Relaxed structures from a DFT study of Cl on C's site in C (Fd-3m)

They can include metastable forms, forms that only their symmetry keeps from distorting, and reference structures, such as a clean host or a free molecule. Many lattices were held, and may come from another functional. Learned potentials proposed many of the starting structures, and made any amorphous part.

A supercell with the defect (215 C and 1 Cl atoms, charge -1, net moment 2 μB), relaxed in HSE06:
216
Lattice="0 0 10.6793 0 -10.6793 0 10.6793 0 0" pbc="T T T"
C 4.126 -6.932 0.188
C 2.068 -4.742 0.291
C 0.44 -10.241 0.442
C 4.008 -10.245 0.436
C 7.576 -10.246 0.443
C 2.226 -8.475 0.428
C 5.819 -8.503 0.425
C 9.344 -8.457 0.442
C 0.45 -6.674 0.446
C 7.561 -6.678 0.441
C 9.343 -4.896 0.446
C 2.224 -1.333 0.447
C 5.79 -1.335 0.448
C 9.341 -1.334 0.447
C 5.761 -4.913 0.464
C 0.428 -3.096 0.452
C 4.002 -3.109 0.468
C 7.562 -3.117 0.451
C 3.114 -9.354 1.324
C 6.693 -9.364 1.325
C 10.224 -9.355 1.333
C 1.323 -7.583 1.338
C 4.924 -7.636 1.268
C 8.453 -7.564 1.332
Cl 3.528 -5.782 1.337
C 6.665 -5.785 1.335
C 10.237 -5.785 1.335
C 1.324 -3.987 1.331
C 8.453 -4.005 1.338
C 3.114 -2.216 1.345
C 6.694 -2.204 1.344
C 10.225 -2.215 1.336
C 1.332 -0.445 1.335
C 4.898 -0.445 1.335
C 8.46 -0.445 1.335
C 4.926 -3.932 1.402
C 2.224 -10.236 2.223
C 5.79 -10.235 2.222
C 9.341 -10.235 2.223
C 0.428 -8.474 2.217
C 4.002 -8.46 2.202
C 7.562 -8.452 2.219
C 5.761 -6.656 2.207
C 9.343 -6.674 2.224
C 0.45 -4.896 2.224
C 7.562 -4.891 2.229
C 2.227 -3.095 2.242
C 5.821 -3.065 2.245
C 9.344 -3.112 2.227
C 0.441 -1.329 2.228
C 4.008 -1.324 2.234
C 7.577 -1.323 2.227
C 2.068 -6.828 2.377
C 4.13 -4.635 2.484
C 1.334 -9.35 3.115
C 4.893 -9.34 3.106
C 8.453 -9.34 3.112
C 3.104 -7.581 3.131
C 6.662 -7.555 3.105
C 10.229 -7.564 3.114
C 1.324 -5.789 3.132
C 8.453 -5.782 3.114
C 6.69 -3.988 3.132
C 10.237 -4.004 3.115
C 1.331 -2.214 3.12
C 4.904 -2.192 3.14
C 8.46 -2.219 3.119
C 3.115 -0.439 3.118
C 6.68 -0.437 3.118
C 10.233 -0.441 3.116
C 4.926 -5.717 3.187
C 3.119 -3.913 3.207
C 0.444 -10.233 4.005
C 4.006 -10.23 4.005
C 7.566 -10.228 4.003
C 2.232 -8.475 4.024
C 9.342 -8.452 4.002
C 5.78 -8.446 3.996
C 0.429 -6.667 4.024
C 4.002 -6.652 4.011
C 7.562 -6.669 4.003
C 2.227 -4.878 4.024
C 9.344 -4.892 4.007
C 0.445 -3.111 4.008
C 7.575 -3.106 4.014
C 2.224 -1.323 4.014
C 5.792 -1.317 4.016
C 9.347 -1.331 4.007
C 5.821 -4.874 4.054
C 4.002 -3.048 4.072
C 3.115 -9.354 4.904
C 6.674 -9.339 4.889
C 10.234 -9.342 4.892
C 1.334 -7.565 4.9
C 4.893 -7.556 4.89
C 8.453 -7.563 4.89
C 3.114 -5.774 4.904
C 6.694 -5.775 4.915
C 10.225 -5.783 4.905
C 1.331 -3.999 4.906
C 4.904 -3.98 4.927
C 8.46 -4 4.9
C 3.117 -2.188 4.932
C 6.68 -2.217 4.903
C 10.235 -2.222 4.897
C 1.333 -0.441 4.897
C 4.899 -0.435 4.9
C 8.456 -0.441 4.895
C 2.226 -10.238 5.788
C 5.788 -10.231 5.781
C 9.346 -10.233 5.783
C 0.444 -8.455 5.783
C 4.006 -8.455 5.78
C 7.566 -8.453 5.778
C 2.224 -6.673 5.786
C 5.79 -6.672 5.785
C 9.341 -6.673 5.785
C 0.441 -4.892 5.791
C 4.008 -4.886 5.795
C 7.577 -4.893 5.796
C 2.224 -3.105 5.797
C 5.792 -3.103 5.802
C 9.347 -3.113 5.789
C 0.445 -1.333 5.786
C 4.005 -1.318 5.802
C 7.568 -1.331 5.788
C 4.899 -9.35 6.664
C 1.333 -9.347 6.67
C 8.456 -9.345 6.67
C 3.115 -7.568 6.668
C 6.68 -7.568 6.667
C 10.232 -7.566 6.67
C 1.332 -5.785 6.674
C 4.898 -5.785 6.675
C 8.46 -5.785 6.675
C 3.115 -4.002 6.681
C 6.68 -4.002 6.682
C 10.233 -4.003 6.678
C 1.333 -2.222 6.679
C 4.899 -2.219 6.685
C 8.456 -2.224 6.678
C 3.116 -0.445 6.674
C 6.677 -0.445 6.675
C 10.234 -0.445 6.674
C 4.006 -10.251 7.547
C 5.792 -8.466 7.547
C 0.445 -10.236 7.563
C 7.568 -10.238 7.561
C 2.224 -8.465 7.552
C 9.347 -8.457 7.56
C 0.44 -6.678 7.558
C 4.008 -6.684 7.554
C 7.576 -6.677 7.553
C 2.224 -4.897 7.562
C 5.79 -4.898 7.564
C 9.341 -4.897 7.564
C 0.444 -3.115 7.566
C 4.006 -3.114 7.569
C 7.566 -3.116 7.571
C 2.226 -1.332 7.561
C 5.788 -1.338 7.568
C 9.346 -1.336 7.566
C 3.117 -9.382 8.417
C 6.68 -9.353 8.446
C 1.331 -7.571 8.443
C 4.903 -7.59 8.422
C 8.46 -7.569 8.448
C 3.114 -5.796 8.445
C 6.693 -5.794 8.434
C 10.224 -5.786 8.444
C 1.334 -4.005 8.449
C 3.115 -2.216 8.445
C 4.899 -0.455 8.449
C 10.235 -9.348 8.451
C 4.893 -4.013 8.459
C 8.453 -4.007 8.459
C 6.674 -2.23 8.46
C 10.234 -2.228 8.457
C 1.333 -0.45 8.451
C 8.456 -0.449 8.454
C 5.792 -10.252 9.333
C 2.224 -10.247 9.334
C 9.347 -10.239 9.342
C 0.445 -8.459 9.34
C 4.002 -8.521 9.278
C 7.575 -8.464 9.335
C 2.226 -6.692 9.324
C 5.819 -6.695 9.296
C 9.344 -6.677 9.342
C 0.428 -4.903 9.324
C 4.002 -4.918 9.338
C 7.562 -4.9 9.346
C 2.232 -3.095 9.324
C 9.342 -3.117 9.347
C 0.444 -1.337 9.344
C 4.006 -1.339 9.344
C 7.566 -1.342 9.346
C 5.78 -3.123 9.353
C 3.117 -7.656 10.143
C 1.331 -9.356 10.228
C 4.903 -9.377 10.209
C 8.46 -9.35 10.23
C 6.69 -7.581 10.218
C 10.237 -7.566 10.233
C 4.925 -5.852 10.163
C 1.323 -5.782 10.216
C 8.453 -5.788 10.235
C 3.103 -3.989 10.218
C 6.662 -4.014 10.244
C 10.229 -4.005 10.234
C 1.334 -2.22 10.234
C 4.893 -2.229 10.243
C 8.453 -2.23 10.236
C 3.115 -0.452 10.231
C 6.68 -0.453 10.231
C 10.232 -0.449 10.233

A supercell with the defect (215 C and 1 Cl atoms, charge -1), relaxed in HSE06:
216
Lattice="0 0 10.6793 0 -10.6793 0 10.6793 0 0" pbc="T T T"
C 4.093 -6.896 0.155
C 0.435 -10.244 0.443
C 4.004 -10.239 0.435
C 7.571 -10.24 0.44
C 2.217 -8.476 0.427
C 5.802 -8.482 0.419
C 9.339 -8.459 0.444
C 7.56 -6.674 0.438
C 9.348 -4.898 0.448
C 2.226 -4.847 0.397
C 7.567 -3.113 0.448
C 2.225 -1.332 0.448
C 5.793 -1.326 0.445
C 9.348 -1.341 0.447
C 0.451 -6.685 0.456
C 5.771 -4.901 0.452
C 0.458 -3.121 0.454
C 4.015 -3.091 0.461
C 6.68 -9.351 1.322
C 10.211 -9.364 1.335
C 3.106 -9.348 1.321
C 4.892 -7.604 1.264
C 8.448 -7.562 1.33
C 6.665 -5.775 1.326
C 10.239 -5.788 1.338
Cl 3.492 -5.707 1.259
C 8.456 -4.004 1.336
C 3.117 -2.208 1.345
C 6.696 -2.198 1.341
C 10.24 -2.229 1.34
C 1.33 -0.445 1.335
C 4.896 -0.438 1.332
C 8.458 -0.447 1.335
C 1.308 -7.591 1.359
C 1.357 -4.011 1.361
C 4.932 -3.913 1.392
C 2.218 -10.234 2.222
C 5.782 -10.225 2.219
C 9.331 -10.239 2.221
C 0.414 -8.485 2.214
C 3.983 -8.443 2.197
C 7.552 -8.446 2.215
C 9.338 -6.674 2.225
C 5.745 -6.64 2.191
C 0.451 -4.906 2.235
C 7.56 -4.887 2.224
C 5.825 -3.054 2.241
C 9.347 -3.115 2.229
C 0.44 -1.33 2.23
C 4.008 -1.317 2.233
C 7.575 -1.321 2.225
C 2.229 -3.086 2.252
C 2.025 -6.835 2.383
C 4.095 -4.603 2.447
C 1.325 -9.35 3.114
C 4.882 -9.329 3.1
C 8.444 -9.338 3.111
C 3.071 -7.57 3.12
C 10.221 -7.567 3.116
C 6.648 -7.547 3.097
C 1.308 -5.809 3.14
C 8.449 -5.78 3.112
C 6.686 -3.982 3.124
C 10.236 -4.006 3.118
C 1.328 -2.209 3.125
C 4.904 -2.185 3.138
C 8.459 -2.218 3.118
C 3.111 -0.434 3.116
C 6.676 -0.431 3.114
C 10.227 -0.442 3.116
C 4.893 -5.713 3.155
C 3.111 -3.898 3.213
C 0.439 -10.233 4.005
C 3.999 -10.224 4.003
C 7.56 -10.224 4.001
C 2.224 -8.47 4.02
C 9.334 -8.451 4.001
C 5.77 -8.44 3.99
C 0.415 -6.664 4.035
C 7.553 -6.665 3.996
C 3.983 -6.647 3.993
C 2.218 -4.877 4.024
C 5.802 -4.868 4.033
C 9.34 -4.893 4.009
C 0.442 -3.111 4.011
C 7.572 -3.104 4.011
C 2.222 -1.319 4.016
C 5.79 -1.311 4.014
C 9.344 -1.331 4.007
C 4.001 -3.041 4.072
C 3.107 -9.353 4.903
C 6.668 -9.334 4.885
C 10.228 -9.341 4.891
C 1.326 -7.564 4.9
C 8.444 -7.56 4.888
C 4.882 -7.55 4.879
C 3.106 -5.771 4.898
C 6.681 -5.771 4.902
C 10.212 -5.785 4.914
C 1.327 -4 4.908
C 4.898 -3.976 4.92
C 8.457 -3.999 4.899
C 3.114 -2.184 4.932
C 6.678 -2.213 4.899
C 10.232 -2.222 4.899
C 1.329 -0.44 4.898
C 4.894 -0.429 4.897
C 8.452 -0.439 4.893
C 2.222 -10.239 5.789
C 5.784 -10.227 5.777
C 9.342 -10.232 5.782
C 0.439 -8.455 5.783
C 4 -8.452 5.774
C 7.561 -8.451 5.774
C 2.218 -6.671 5.784
C 5.782 -6.668 5.776
C 9.332 -6.671 5.789
C 0.436 -4.892 5.793
C 4.004 -4.885 5.789
C 7.572 -4.89 5.79
C 2.221 -3.105 5.797
C 5.791 -3.101 5.797
C 9.346 -3.113 5.79
C 0.443 -1.334 5.788
C 4.003 -1.314 5.8
C 7.567 -1.329 5.786
C 1.329 -9.348 6.669
C 4.895 -9.346 6.659
C 8.452 -9.343 6.669
C 3.111 -7.566 6.663
C 6.676 -7.564 6.661
C 10.227 -7.566 6.671
C 1.33 -5.785 6.674
C 4.896 -5.782 6.668
C 8.458 -5.785 6.676
C 3.114 -4 6.678
C 6.681 -3.999 6.677
C 10.234 -4.004 6.682
C 1.332 -2.224 6.682
C 4.898 -2.216 6.68
C 8.456 -2.223 6.677
C 3.114 -0.446 6.676
C 6.675 -0.442 6.671
C 10.232 -0.445 6.675
C 4.003 -10.249 7.544
C 2.222 -8.465 7.549
C 5.789 -8.463 7.541
C 4.008 -6.682 7.547
C 0.443 -10.238 7.564
C 7.566 -10.236 7.559
C 9.344 -8.457 7.56
C 0.44 -6.679 7.559
C 7.574 -6.675 7.551
C 2.225 -4.898 7.562
C 5.793 -4.895 7.556
C 9.348 -4.896 7.571
C 0.445 -3.117 7.571
C 4.008 -3.112 7.564
C 7.569 -3.115 7.569
C 2.225 -1.336 7.565
C 5.788 -1.335 7.565
C 9.346 -1.337 7.566
C 3.114 -9.382 8.414
C 6.678 -9.349 8.443
C 1.328 -7.574 8.439
C 4.903 -7.588 8.415
C 8.459 -7.567 8.447
C 3.117 -5.795 8.438
C 6.696 -5.791 8.428
C 4.9 -4.007 8.447
C 4.898 -0.451 8.445
C 10.232 -9.349 8.451
C 10.24 -5.79 8.458
C 1.342 -4.008 8.457
C 8.459 -4.007 8.46
C 3.118 -2.221 8.451
C 6.677 -2.227 8.456
C 10.236 -2.229 8.459
C 1.332 -0.453 8.453
C 8.456 -0.448 8.453
C 2.221 -10.247 9.334
C 5.79 -10.246 9.331
C 9.345 -10.24 9.342
C 0.441 -8.461 9.341
C 4 -8.522 9.272
C 7.572 -8.461 9.333
C 2.229 -6.702 9.316
C 5.824 -6.691 9.285
C 9.347 -6.678 9.345
C 4.015 -4.911 9.321
C 7.567 -4.898 9.343
C 2.235 -3.105 9.335
C 5.785 -3.117 9.347
C 9.351 -3.12 9.35
C 0.445 -1.342 9.346
C 4.008 -1.334 9.342
C 7.569 -1.339 9.344
C 0.458 -4.904 9.35
C 3.11 -7.663 10.128
C 4.93 -5.842 10.144
C 1.327 -9.358 10.229
C 4.898 -9.37 10.206
C 8.457 -9.349 10.228
C 6.686 -7.573 10.213
C 10.236 -7.568 10.236
C 1.357 -5.811 10.241
C 8.455 -5.786 10.233
C 3.136 -3.988 10.217
C 6.67 -4.008 10.238
C 10.245 -4.013 10.242
C 1.342 -2.228 10.237
C 4.9 -2.217 10.237
C 8.459 -2.23 10.236
C 10.233 -0.453 10.234
C 3.114 -0.449 10.23
C 6.681 -0.447 10.229
